Relaxed point defects in MgTe (P63mc)

Each is one defect in a periodic cell, named by the atoms that it adds and removes. Nearby atoms may have rearranged, and its site needn't be the most stable one. Unless it was free, the lattice is the bulk crystal's, which may come from another functional.

Te in place of one Mg atom (Mg47Te49, charge +2), relaxed in r2SCAN:
96
Lattice="0 0 14.9058 13.7352 7.93 0 0 15.86 0" pbc="T T T"
Mg 6.882 6.614 0.014
Mg 4.578 10.571 0.003
Mg 6.853 14.542 0.016
Mg 9.155 18.499 0.004
Mg 13.732 18.482 0.015
Mg 4.693 2.712 0.056
Mg 2.405 6.67 0.056
Mg 9.045 10.64 0.054
Mg 2.282 14.398 0.058
Mg 11.326 14.596 0.055
Mg 11.45 22.328 0.054
Te 4.599 2.662 2.822
Te 2.315 6.613 2.822
Te 6.883 6.614 2.803
Te 0.004 10.563 2.804
Te 4.585 10.575 2.794
Te 9.151 10.59 2.819
Te 2.285 14.521 2.822
Te 6.863 14.542 2.804
Te 11.43 14.542 2.82
Te 9.161 18.503 2.795
Te 11.46 22.449 2.819
Te 0.009 2.645 2.954
Mg 6.851 9.247 3.741
Mg 2.3 9.277 3.742
Mg 4.597 13.201 3.743
Mg 6.896 17.174 3.744
Mg 11.443 17.205 3.743
Mg 9.146 21.13 3.742
Mg 4.611 5.306 3.761
Mg 0.003 5.424 3.766
Mg 11.337 9.184 3.763
Mg 0.004 13.185 3.758
Mg 9.134 13.231 3.758
Mg 2.415 17.116 3.767
Te 2.292 1.325 6.542
Te 0.005 5.285 6.541
Te 4.589 5.289 6.545
Te 2.293 9.257 6.532
Te 6.87 9.251 6.531
Te 11.453 9.254 6.54
Te 0.004 13.213 6.541
Te 4.586 13.217 6.534
Te 9.159 13.219 6.541
Te 6.875 17.179 6.534
Te 11.451 17.185 6.532
Te 9.16 21.145 6.532
Mg 0.005 2.645 7.442
Mg 2.311 6.623 7.44
Mg 4.583 10.575 7.45
Mg 9.143 10.582 7.44
Mg 2.297 14.519 7.441
Mg 11.436 14.552 7.442
Mg 4.604 18.51 7.444
Mg 11.448 22.45 7.44
Mg 6.88 6.613 7.451
Mg 0.004 10.569 7.452
Mg 6.869 14.541 7.452
Mg 9.162 18.503 7.451
Te 0.005 2.644 10.269
Te 4.597 2.654 10.257
Te 2.312 6.62 10.252
Te 6.883 6.613 10.252
Te 0.004 10.563 10.254
Te 4.585 10.576 10.253
Te 9.148 10.587 10.252
Te 2.289 14.52 10.253
Te 6.864 14.544 10.254
Te 11.438 14.544 10.253
Te 9.16 18.505 10.254
Te 11.454 22.454 10.251
Mg 0.01 5.312 11.035
Mg 11.429 9.243 11.034
Mg 2.313 17.168 11.034
Mg 4.602 5.298 11.153
Mg 6.861 9.249 11.157
Mg 2.297 9.267 11.161
Mg 0.001 13.195 11.154
Mg 4.589 13.21 11.159
Mg 9.144 13.23 11.154
Mg 6.883 17.178 11.162
Mg 11.445 17.192 11.157
Mg 9.156 21.14 11.158
Te 11.316 9.17 13.939
Te 13.732 13.364 13.941
Te 2.418 17.099 13.941
Te 4.589 5.292 13.966
Te 9.152 5.286 13.967
Te 6.87 9.243 13.966
Te 2.282 9.255 13.97
Te -0.001 13.196 13.966
Te 4.579 13.219 13.967
Te 9.142 13.221 13.965
Te 6.867 17.17 13.97
Te 11.448 17.176 13.965
Te 0.005 2.638 14.9
